Relaxed structures: Cmc21 MoP2(021) on I4/mcm Cr5B3(112)

4 cells of MoP2(021) on 2 of Cr5B3(112), with [100] along [11-1]; the film is strained by +2.0% and −1.3% in the plane and +0.1% along its normal. The learned potential PET-MAD placed the film on the substrate, for up to three pairs of terminations. DFT then relaxed up to 6 Å on each side of the interface, with the rest of the substrate held and the rest of the film rigid, and the same atoms of each slab alone.

The interface (48 B, 80 Cr, 32 Mo and 64 P atoms), relaxed in r2SCAN+rVV10:
224
Lattice="6.2281 0 0 0 15.2858 0 0 0 40.32" pbc="T T F"
B 4.266 1.076 7.229
B 4.266 2.751 7.229
B 4.266 8.719 7.229
B 4.266 10.394 7.229
Cr 2.36 1.913 7.329
Cr 2.36 9.556 7.329
B 1.188 0.098 7.47
Cr 0.005 1.912 7.519
B 1.188 3.731 7.472
B 1.188 7.741 7.47
Cr 0.005 9.555 7.519
B 1.188 11.374 7.472
B 4.806 5.733 7.947
B 4.806 13.376 7.947
Cr 3.174 4.392 8.078
Cr 3.174 7.074 8.08
Cr 3.174 12.035 8.078
Cr 3.174 14.717 8.08
Cr 0.836 5.734 8.308
Cr 0.836 13.377 8.308
Cr 5.489 3.856 8.562
Cr 5.489 7.611 8.56
Cr 5.489 11.499 8.562
Cr 5.489 15.254 8.56
Cr 3.937 1.911 9.209
Cr 3.937 9.554 9.209
Cr 1.57 0.623 9.466
Cr 1.569 3.197 9.465
Cr 1.57 8.266 9.466
Cr 1.569 10.84 9.465
B 6.052 1.911 9.567
B 6.052 9.554 9.567
Cr 4.668 5.732 10.099
Cr 4.668 13.375 10.099
B 3.522 3.832 10.226
B 0.379 4.83 10.212
B 0.379 6.633 10.212
B 3.522 7.633 10.226
B 3.522 11.475 10.226
B 0.379 12.473 10.212
B 0.379 14.276 10.212
B 3.522 15.276 10.226
Cr 2.344 5.733 10.379
Cr 2.344 13.376 10.379
B 0.915 1.911 10.993
B 0.915 9.554 10.993
Cr 5.463 0.575 11.101
Cr 5.462 3.245 11.102
Cr 5.463 8.218 11.101
Cr 5.462 10.888 11.102
Cr 3.075 1.912 11.354
Cr 3.075 9.555 11.354
Cr 1.541 3.83 11.761
Cr 1.541 7.636 11.763
Cr 1.541 11.473 11.761
Cr 1.541 15.278 11.763
Cr 0.034 5.732 12.152
Cr 0.034 13.375 12.152
Cr 3.847 4.422 12.369
Cr 3.847 7.042 12.369
Cr 3.847 12.065 12.369
Cr 3.847 14.685 12.369
B 2.157 5.732 12.54
B 2.157 13.375 12.54
Cr 0.771 1.911 13.101
Cr 0.771 9.554 13.101
B 5.825 0 13.252
B 2.711 1.009 13.252
B 2.711 2.813 13.252
B 5.825 3.821 13.252
B 5.825 7.643 13.252
B 2.711 8.652 13.252
B 2.711 10.456 13.252
B 5.825 11.464 13.252
Cr 4.652 1.916 13.406
Cr 4.65 9.556 13.417
B 3.272 5.734 13.952
B 3.267 13.372 13.964
Cr 1.581 4.427 14.124
Cr 1.582 7.042 14.132
Cr 1.576 14.683 14.134
Cr 1.574 12.07 14.153
Cr 5.399 5.735 14.362
Cr 5.394 13.373 14.385
Cr 3.91 15.28 14.733
Cr 3.887 3.822 14.757
Cr 3.891 7.643 14.754
Cr 3.887 11.468 14.771
Cr 2.377 1.915 15.158
Cr 2.369 9.56 15.178
Cr 6.184 0.615 15.397
Cr 6.192 3.225 15.385
Cr 6.188 8.244 15.405
Cr 6.182 10.875 15.433
B 4.511 1.93 15.565
B 4.5 9.561 15.576
Cr 3.122 5.717 16.085
Cr 3.104 13.377 16.096
B 1.908 0.013 16.249
B 1.934 3.832 16.241
B 5.054 4.822 16.274
B 5.054 6.61 16.297
B 1.906 7.644 16.262
B 1.924 11.479 16.305
B 5.032 12.472 16.343
B 5.045 14.27 16.333
Cr 0.751 5.734 16.37
Cr 0.72 13.382 16.444
Cr 3.888 0.574 17.02
B 5.59 1.965 17.048
B 5.58 9.534 17.044
Cr 3.899 3.253 17.127
Cr 3.907 8.195 17.064
Cr 3.893 10.869 17.155
Cr 1.487 1.957 17.344
Cr 1.465 9.575 17.373
Cr 0.023 0.066 17.794
Cr 0.087 3.917 17.786
Cr 0.009 7.581 17.8
Cr 0.03 11.458 17.856
Cr 4.656 5.667 18.197
Cr 2.392 6.886 18.239
Cr 2.277 4.494 18.317
Cr 4.628 13.339 18.284
Cr 2.231 14.557 18.27
Cr 2.314 12.188 18.379
B 0.604 5.809 18.641
B 0.498 13.394 18.631
P 3.01 9.159 19.042
P 4.443 1.02 19.142
P 6.069 9.266 19.17
P 1.536 1.186 19.424
Mo 6.098 2.849 19.92
Mo 3.075 2.889 20.001
Mo 4.492 10.823 19.958
Mo 1.435 10.639 20.132
Mo 4.525 7.473 20.259
Mo 1.327 7.373 20.381
Mo 6.15 14.918 20.434
P 3.014 5.532 20.474
P 5.998 5.419 20.603
Mo 3.066 14.986 20.638
P 1.488 13.061 20.735
P 4.576 13.074 20.789
P 1.444 2.904 21.846
P 4.59 2.925 21.887
P 3.026 10.53 21.948
P 6.044 10.571 21.929
P 2.978 8.358 22.019
P 6.055 8.393 22.075
P 1.453 0.735 22.165
P 4.609 0.769 22.154
P 2.985 5.507 22.827
P 6.101 5.508 22.861
P 1.469 13.129 22.949
P 4.554 13.142 22.963
Mo 1.428 7.275 23.645
Mo 4.54 7.261 23.655
Mo 3.01 14.923 23.731
Mo 6.128 14.912 23.707
Mo 1.44 4.008 24.12
Mo 4.557 4.006 24.139
Mo 3.004 11.614 24.183
Mo 6.107 11.625 24.175
P 2.999 2.074 24.483
P 6.118 2.075 24.493
P 1.435 9.683 24.481
P 4.556 9.677 24.494
P 2.998 7.125 25.619
P 6.112 7.125 25.619
P 1.441 14.767 25.619
P 4.555 14.767 25.619
P 2.998 4.966 25.811
P 6.112 4.966 25.811
P 1.441 12.609 25.811
P 4.555 12.609 25.811
P 2.998 2.091 26.643
P 6.112 2.091 26.643
P 1.441 9.734 26.643
P 4.555 9.734 26.643
Mo 1.441 3.875 27.417
Mo 4.555 3.875 27.417
Mo 2.998 11.517 27.417
Mo 6.112 11.517 27.417
Mo 1.441 0.589 27.881
Mo 4.555 0.589 27.881
Mo 2.998 8.232 27.881
Mo 6.112 8.232 27.881
P 1.441 6.297 28.218
P 4.556 6.297 28.218
P 2.998 13.94 28.218
P 6.112 13.94 28.218
P 2.997 3.72 29.339
P 6.111 3.72 29.339
P 1.44 11.363 29.339
P 4.554 11.363 29.339
P 2.997 1.563 29.579
P 6.111 1.563 29.579
P 1.44 9.206 29.579
P 4.554 9.206 29.579
P 1.444 6.34 30.349
P 4.558 6.34 30.349
P 3.001 13.982 30.349
P 6.115 13.982 30.349
Mo 1.442 0.473 31.159
Mo 4.556 0.473 31.159
Mo 2.999 8.116 31.159
Mo 6.113 8.116 31.159
Mo 3.002 4.837 31.563
Mo 6.116 4.837 31.563
Mo 1.445 12.48 31.563
Mo 4.559 12.48 31.563
P 1.443 2.959 31.846
P 4.557 2.959 31.846
P 3 10.602 31.846
P 6.114 10.602 31.846
P 1.445 6.04 33.043
P 4.559 6.04 33.043
P 3.002 13.682 33.043
P 6.116 13.682 33.043
P 3 0.568 33.145
P 6.114 0.568 33.145
P 1.443 8.211 33.145
P 4.557 8.211 33.145

The strained slab of Cmc21 MoP2(021) alone (32 Mo and 64 P atoms), relaxed in r2SCAN+rVV10:
96
Lattice="6.2281 0 0 0 15.2858 0 0 0 26.88" pbc="T T F"
P 1.426 1.287 6.473
P 4.54 1.287 6.473
P 2.983 8.93 6.473
P 6.097 8.93 6.473
Mo 2.983 2.969 7.294
Mo 6.097 2.969 7.294
Mo 1.426 10.612 7.294
Mo 4.54 10.612 7.294
P 2.983 5.446 7.849
P 6.097 5.446 7.849
Mo 1.426 7.448 7.754
Mo 4.54 7.448 7.754
P 1.426 13.089 7.849
P 4.54 13.089 7.849
Mo 2.983 15.091 7.754
Mo 6.097 15.091 7.754
P 1.426 2.908 9.124
P 4.54 2.908 9.124
P 2.983 10.551 9.124
P 6.097 10.551 9.124
P 1.426 0.763 9.333
P 4.54 0.763 9.333
P 2.983 8.406 9.333
P 6.097 8.406 9.333
P 2.983 5.512 10.056
P 6.097 5.512 10.056
P 1.426 13.155 10.056
P 4.54 13.155 10.056
Mo 1.426 7.271 10.895
Mo 4.54 7.271 10.895
Mo 2.983 14.914 10.895
Mo 6.097 14.914 10.895
Mo 1.426 4.017 11.357
Mo 4.54 4.017 11.357
Mo 2.983 11.66 11.357
Mo 6.097 11.66 11.357
P 2.983 2.074 11.688
P 6.097 2.074 11.688
P 1.426 9.717 11.688
P 4.54 9.717 11.688
P 2.983 7.146 12.816
P 6.097 7.146 12.816
P 1.426 14.789 12.816
P 4.54 14.789 12.816
P 2.983 4.987 13.008
P 6.097 4.987 13.008
P 1.426 12.63 13.008
P 4.54 12.63 13.008
P 2.983 2.112 13.84
P 6.097 2.112 13.84
P 1.426 9.755 13.84
P 4.54 9.755 13.84
Mo 1.426 3.896 14.614
Mo 4.54 3.896 14.614
Mo 2.983 11.539 14.614
Mo 6.097 11.539 14.614
Mo 1.426 0.61 15.078
Mo 4.54 0.61 15.078
Mo 2.983 8.253 15.078
Mo 6.097 8.253 15.078
P 1.426 6.319 15.415
P 4.54 6.319 15.415
P 2.983 13.962 15.415
P 6.097 13.962 15.415
P 2.982 3.741 16.536
P 6.096 3.741 16.536
P 1.425 11.384 16.536
P 4.539 11.384 16.536
P 2.982 1.584 16.776
P 6.096 1.584 16.776
P 1.425 9.227 16.776
P 4.539 9.227 16.776
P 1.429 6.361 17.546
P 4.543 6.361 17.546
P 2.986 14.004 17.546
P 6.1 14.004 17.546
Mo 1.427 0.495 18.356
Mo 4.541 0.495 18.356
Mo 2.984 8.138 18.356
Mo 6.098 8.138 18.356
Mo 2.987 4.859 18.761
Mo 6.101 4.859 18.761
Mo 1.43 12.502 18.761
Mo 4.544 12.502 18.761
P 1.428 2.98 19.043
P 4.542 2.98 19.043
P 2.985 10.623 19.043
P 6.099 10.623 19.043
P 1.43 6.061 20.24
P 4.544 6.061 20.24
P 2.987 13.704 20.24
P 6.101 13.704 20.24
P 2.985 0.59 20.342
P 6.099 0.59 20.342
P 1.428 8.233 20.342
P 4.542 8.233 20.342

The interface (48 B, 80 Cr, 32 Mo and 64 P atoms), relaxed in r2SCAN+rVV10:
224
Lattice="6.2281 0 0 0 15.2858 0 0 0 40.32" pbc="T T F"
B 2.558 1.91 7.11
B 2.558 9.553 7.11
Cr 0.762 0.754 7.473
Cr 0.762 3.066 7.472
Cr 0.762 8.397 7.473
Cr 0.762 10.709 7.472
Cr 4.696 1.914 7.609
Cr 4.696 9.557 7.609
Cr 2.989 0.036 7.971
Cr 2.985 3.787 7.973
Cr 2.989 7.679 7.971
Cr 2.985 11.43 7.973
Cr 1.564 5.731 8.375
Cr 1.564 13.374 8.375
Cr 5.437 4.384 8.595
B 3.757 5.733 8.552
Cr 5.438 7.082 8.593
Cr 5.437 12.027 8.595
B 3.757 13.376 8.552
Cr 5.438 14.725 8.593
Cr 2.357 1.91 9.291
Cr 2.357 9.553 9.291
B 4.277 1.006 9.439
B 4.276 2.817 9.44
B 4.277 8.648 9.439
B 4.276 10.46 9.44
B 1.153 0.01 9.457
B 1.153 3.811 9.455
B 1.153 7.653 9.457
B 1.153 11.453 9.455
Cr 6.21 1.912 9.632
Cr 6.21 9.555 9.632
B 4.809 5.733 10.114
B 4.809 13.376 10.114
Cr 3.122 4.441 10.279
Cr 3.122 7.024 10.279
Cr 3.122 12.084 10.279
Cr 3.122 14.667 10.279
Cr 0.743 5.733 10.509
Cr 0.743 13.376 10.509
Cr 5.431 3.829 10.934
Cr 5.431 7.638 10.933
Cr 5.431 11.472 10.934
Cr 5.431 15.281 10.933
Cr 3.929 1.911 11.347
Cr 3.929 9.554 11.347
Cr 1.514 0.599 11.563
Cr 1.515 3.222 11.563
Cr 1.514 8.242 11.563
Cr 1.515 10.864 11.563
B 6.048 1.911 11.743
B 6.048 9.554 11.743
Cr 4.654 5.732 12.283
Cr 4.654 13.375 12.283
B 3.48 0 12.435
B 3.48 3.821 12.435
B 0.366 4.83 12.435
B 0.366 6.634 12.435
B 3.48 7.643 12.435
B 3.48 11.464 12.435
B 0.366 12.473 12.435
B 0.366 14.277 12.435
Cr 2.307 5.732 12.586
Cr 2.307 13.375 12.586
B 0.92 1.911 13.147
B 0.92 9.554 13.147
Cr 5.458 0.601 13.318
Cr 5.458 3.221 13.318
Cr 5.458 8.243 13.318
Cr 5.458 10.864 13.318
Cr 3.043 1.911 13.535
Cr 3.043 9.554 13.535
Cr 1.543 0.001 13.934
Cr 1.557 3.824 13.917
Cr 1.541 7.647 13.933
Cr 1.534 11.467 13.936
Cr 0.029 5.736 14.357
Cr 0.019 13.378 14.356
Cr 3.871 4.412 14.595
Cr 3.867 7.063 14.598
Cr 3.834 12.058 14.581
Cr 3.851 14.699 14.625
B 2.189 5.75 14.707
B 2.158 13.375 14.729
Cr 0.753 1.9 15.303
Cr 0.784 9.554 15.298
B 2.722 10.475 15.431
B 5.809 11.458 15.438
B 2.707 1.011 15.482
B 2.723 2.812 15.47
B 5.827 3.808 15.477
B 5.832 7.651 15.46
B 2.726 8.648 15.451
B 5.811 15.273 15.459
Cr 4.644 1.911 15.616
Cr 4.655 9.544 15.57
B 3.299 5.742 16.144
Cr 1.575 4.444 16.201
B 3.264 13.369 16.169
Cr 1.584 7.036 16.287
Cr 1.532 12.08 16.312
Cr 1.552 14.672 16.291
Cr 5.462 5.732 16.579
Cr 5.383 13.332 16.594
Cr 3.919 3.855 17.03
Cr 3.837 11.463 17.036
Cr 3.885 7.636 17.068
Cr 3.849 15.274 17.075
Cr 2.327 9.585 17.292
Cr 2.322 1.981 17.381
Cr 6.141 10.87 17.536
Cr 6.093 0.496 17.587
Cr 6.214 3.224 17.618
Cr 6.162 8.186 17.586
B 4.46 9.555 17.642
B 4.487 1.968 17.784
B 2.002 3.994 18.105
Cr 3.183 5.757 18.22
B 2.006 7.599 18.332
Cr 3.106 13.362 18.274
B 1.914 15.178 18.271
B 1.893 11.561 18.363
Cr 0.808 5.745 18.452
Cr 0.689 13.37 18.497
B 5.012 14.175 18.541
B 5.116 4.882 18.564
B 5.112 6.638 18.612
B 5.032 12.378 18.623
P 3.359 1.541 19.409
P 0.305 1.654 19.422
P 1.82 9.289 19.438
P 5.121 9.289 19.431
Mo 3.489 10.998 19.976
Mo 1.864 3.286 20.121
Mo 4.905 3.338 20.106
Mo 0.344 11.072 20.165
Mo 0.275 7.668 20.513
Mo 1.871 0.002 20.598
Mo 5.023 0.062 20.563
Mo 3.427 7.651 20.578
P 1.881 5.742 20.798
P 4.941 5.735 20.93
P 0.312 13.417 20.933
P 3.482 13.393 20.859
P 0.259 3.198 22.002
P 3.39 3.185 22.033
P 1.948 10.846 21.988
P 4.975 10.843 22.011
P 0.332 1.021 22.239
P 3.448 1.007 22.234
P 1.91 8.65 22.224
P 4.959 8.648 22.232
P 1.845 5.776 23.03
P 4.99 5.78 23.095
P 0.339 13.431 23.101
P 3.443 13.42 23.05
Mo 3.423 7.548 23.825
Mo 0.32 7.569 23.816
Mo 1.887 15.202 23.832
Mo 4.997 15.203 23.825
Mo 0.31 4.268 24.29
Mo 3.421 4.271 24.288
Mo 1.894 11.908 24.283
Mo 4.991 11.907 24.284
P 1.871 2.333 24.622
P 4.984 2.336 24.622
P 0.328 9.978 24.613
P 3.44 9.967 24.625
P 1.878 7.402 25.755
P 4.992 7.402 25.755
P 0.321 15.045 25.755
P 3.436 15.045 25.755
P 1.878 5.243 25.947
P 4.992 5.243 25.947
P 0.321 12.886 25.947
P 3.435 12.886 25.947
P 1.878 2.368 26.779
P 4.992 2.368 26.779
P 0.321 10.011 26.779
P 3.435 10.011 26.779
Mo 0.321 4.152 27.553
Mo 3.435 4.152 27.553
Mo 1.878 11.795 27.553
Mo 4.992 11.795 27.553
Mo 0.321 0.866 28.017
Mo 3.435 0.866 28.017
Mo 1.878 8.509 28.017
Mo 4.992 8.509 28.017
P 0.321 6.574 28.354
P 3.436 6.574 28.354
P 1.879 14.217 28.354
P 4.993 14.217 28.354
P 1.877 3.997 29.475
P 4.991 3.997 29.475
P 0.32 11.64 29.475
P 3.434 11.64 29.475
P 1.877 1.84 29.715
P 4.991 1.84 29.715
P 0.32 9.483 29.715
P 3.434 9.483 29.715
P 0.324 6.617 30.485
P 3.438 6.617 30.485
P 1.881 14.26 30.485
P 4.995 14.26 30.485
Mo 0.322 0.751 31.295
Mo 3.436 0.751 31.295
Mo 1.879 8.394 31.295
Mo 4.993 8.394 31.295
Mo 1.882 5.114 31.699
Mo 4.996 5.114 31.699
Mo 0.325 12.757 31.699
Mo 3.439 12.757 31.699
P 0.323 3.236 31.982
P 3.437 3.236 31.982
P 1.88 10.879 31.982
P 4.994 10.879 31.982
P 0.325 6.317 33.179
P 3.439 6.317 33.179
P 1.882 13.96 33.179
P 4.996 13.96 33.179
P 1.88 0.846 33.281
P 4.994 0.846 33.281
P 0.323 8.489 33.281
P 3.437 8.489 33.281

The interface (48 B, 80 Cr, 32 Mo and 64 P atoms), relaxed in r2SCAN+rVV10:
224
Lattice="6.2281 0 0 0 15.2858 0 0 0 40.32" pbc="T T F"
Cr 1.648 5.732 7.24
Cr 1.648 13.375 7.24
Cr 5.505 4.448 7.318
B 3.849 5.733 7.325
Cr 5.503 7.016 7.32
Cr 5.505 12.091 7.318
B 3.849 13.376 7.325
Cr 5.503 14.659 7.32
B 4.306 1.051 7.944
B 4.309 2.771 7.944
B 4.306 8.694 7.944
B 4.309 10.414 7.944
B 1.113 0.047 8.102
B 1.112 3.775 8.103
B 1.113 7.689 8.102
B 1.112 11.418 8.103
Cr 2.353 1.911 8.173
Cr 2.353 9.554 8.173
Cr 0.001 1.911 8.254
Cr 0.001 9.554 8.254
Cr 3.136 4.359 8.762
B 4.806 5.731 8.782
Cr 3.136 7.106 8.764
Cr 3.136 12.002 8.762
B 4.806 13.374 8.782
Cr 3.136 14.749 8.764
Cr 0.792 5.732 9.138
Cr 0.792 13.376 9.138
Cr 5.45 0.008 9.504
Cr 5.45 3.815 9.508
Cr 5.45 7.651 9.504
Cr 5.45 11.457 9.508
Cr 3.948 1.912 9.947
Cr 3.948 9.555 9.947
Cr 1.524 0.603 10.198
Cr 1.525 3.218 10.198
Cr 1.524 8.246 10.198
Cr 1.525 10.861 10.198
B 6.057 1.911 10.352
B 6.057 9.554 10.352
Cr 4.658 5.732 10.896
Cr 4.658 13.375 10.896
B 3.5 3.825 11.006
B 0.371 4.826 11.05
B 0.37 6.637 11.05
B 3.501 7.64 11.005
B 3.5 11.468 11.006
B 0.371 12.469 11.05
B 0.37 14.28 11.05
B 3.501 15.283 11.005
Cr 2.323 5.733 11.187
Cr 2.323 13.376 11.187
B 0.923 1.911 11.767
B 0.923 9.554 11.767
Cr 5.458 0.601 11.925
Cr 5.458 3.221 11.925
Cr 5.458 8.243 11.925
Cr 5.458 10.864 11.925
Cr 3.043 1.911 12.142
Cr 3.043 9.554 12.142
Cr 1.539 0 12.551
Cr 1.539 3.821 12.551
Cr 1.539 7.643 12.551
Cr 1.539 11.464 12.551
Cr 0.034 5.732 12.96
Cr 0.034 13.375 12.96
Cr 3.847 4.422 13.177
Cr 3.847 7.042 13.177
Cr 3.847 12.065 13.177
Cr 3.847 14.685 13.177
B 2.157 5.732 13.347
B 2.157 13.375 13.347
Cr 0.767 1.879 13.913
Cr 0.759 9.55 13.922
B 2.72 2.785 14.048
B 5.824 3.821 14.03
B 2.725 0.981 14.071
B 5.819 7.646 14.065
B 2.712 8.642 14.054
B 2.709 10.446 14.067
B 5.806 11.471 14.109
B 5.821 15.262 14.092
Cr 4.657 1.88 14.215
Cr 4.644 9.553 14.233
B 3.257 5.734 14.761
B 3.262 13.368 14.774
Cr 1.579 4.402 14.876
Cr 1.548 7.041 14.928
Cr 1.545 12.068 14.872
Cr 1.571 14.682 14.954
Cr 5.39 5.747 15.163
Cr 5.386 13.376 15.258
Cr 3.918 3.812 15.512
Cr 3.879 7.625 15.589
Cr 3.9 11.466 15.578
Cr 3.868 15.247 15.672
Cr 2.386 1.884 15.96
Cr 2.332 9.452 15.975
Cr 6.179 3.161 16.106
Cr 6.144 8.242 16.213
Cr 6.178 0.559 16.273
Cr 6.122 10.865 16.313
B 4.494 1.86 16.427
B 4.469 9.509 16.418
B 2.011 11.394 16.72
B 1.975 3.821 16.874
Cr 3.104 5.756 16.882
Cr 3.084 13.368 16.884
B 5.045 4.867 17.041
B 1.965 0.013 17.074
Cr 0.731 5.756 17.103
B 1.9 7.612 17.146
B 5.001 6.61 17.215
B 5.013 12.496 17.244
Cr 0.742 13.451 17.239
B 5.032 14.28 17.362
Cr 3.958 3.296 17.802
B 5.61 1.896 17.862
B 5.484 9.572 17.945
Cr 3.754 10.785 17.896
Cr 3.856 8.162 18.032
Cr 3.909 0.604 18.131
Cr 1.33 9.473 18.147
Cr 1.633 2.037 18.193
Cr 0.202 3.827 18.24
P 1.814 11.835 18.533
Cr 6.206 7.608 18.615
Cr 0.364 0.198 18.726
P 2.222 4.473 18.817
Cr 5.918 11.636 18.976
P 4.991 4.245 19.717
P 3.794 11.979 19.732
Mo 5.071 13.884 19.883
Mo 3.544 6.053 19.988
Mo 1.946 13.635 19.996
Mo 0.529 5.794 20.101
Mo 5.168 9.831 20.288
P 1.975 0.726 20.508
Mo 3.441 2.639 20.454
Mo 2.077 10.413 20.488
Mo 0.373 2.607 20.571
P 0.772 8.293 20.683
P 3.381 8.314 20.658
P 5.014 0.823 20.753
P 0.355 13.47 21.81
P 2.075 5.804 21.935
P 5.104 5.85 21.914
P 3.563 13.562 21.87
P 0.383 11.274 21.968
P 1.951 3.646 22.093
P 5.049 3.662 22.192
P 3.545 11.343 22.205
P 1.92 0.781 22.838
P 5.089 0.789 22.937
P 0.429 8.402 22.878
P 3.537 8.408 22.889
Mo 5.1 10.177 23.638
Mo 3.51 2.533 23.694
Mo 0.403 2.556 23.708
Mo 1.976 10.207 23.668
Mo 5.094 6.925 24.142
Mo 0.407 14.543 24.135
Mo 3.523 14.559 24.143
Mo 1.992 6.902 24.166
P 0.419 4.978 24.48
P 3.536 4.969 24.494
P 1.965 12.619 24.466
P 5.085 12.623 24.481
P 1.971 2.4 25.612
P 5.085 2.4 25.612
P 0.414 10.043 25.612
P 3.528 10.043 25.612
P 1.971 0.241 25.804
P 5.085 0.241 25.804
P 0.414 7.884 25.804
P 3.528 7.884 25.804
P 0.414 5.009 26.635
P 3.528 5.009 26.635
P 1.971 12.652 26.635
P 5.085 12.652 26.635
Mo 1.971 6.793 27.409
Mo 5.085 6.793 27.409
Mo 0.414 14.436 27.409
Mo 3.528 14.436 27.409
Mo 1.971 3.507 27.873
Mo 5.085 3.507 27.873
Mo 0.414 11.15 27.873
Mo 3.528 11.15 27.873
P 0.414 1.572 28.21
P 3.528 1.572 28.21
P 1.971 9.215 28.21
P 5.085 9.215 28.21
P 0.412 6.638 29.332
P 3.526 6.638 29.332
P 1.969 14.281 29.332
P 5.083 14.281 29.332
P 0.413 4.481 29.571
P 3.527 4.481 29.571
P 1.97 12.124 29.571
P 5.084 12.124 29.571
P 0.416 1.615 30.341
P 3.53 1.615 30.341
P 1.973 9.258 30.341
P 5.087 9.258 30.341
Mo 1.971 3.392 31.151
Mo 5.085 3.392 31.151
Mo 0.414 11.035 31.151
Mo 3.528 11.035 31.151
Mo 1.974 0.112 31.556
Mo 5.088 0.112 31.556
Mo 0.417 7.755 31.556
Mo 3.531 7.755 31.556
P 1.973 5.877 31.839
P 5.087 5.877 31.839
P 0.416 13.52 31.839
P 3.53 13.52 31.839
P 0.418 1.315 33.036
P 3.532 1.315 33.036
P 1.975 8.958 33.036
P 5.089 8.958 33.036
P 0.415 3.487 33.137
P 3.53 3.487 33.137
P 1.972 11.13 33.137
P 5.087 11.13 33.137
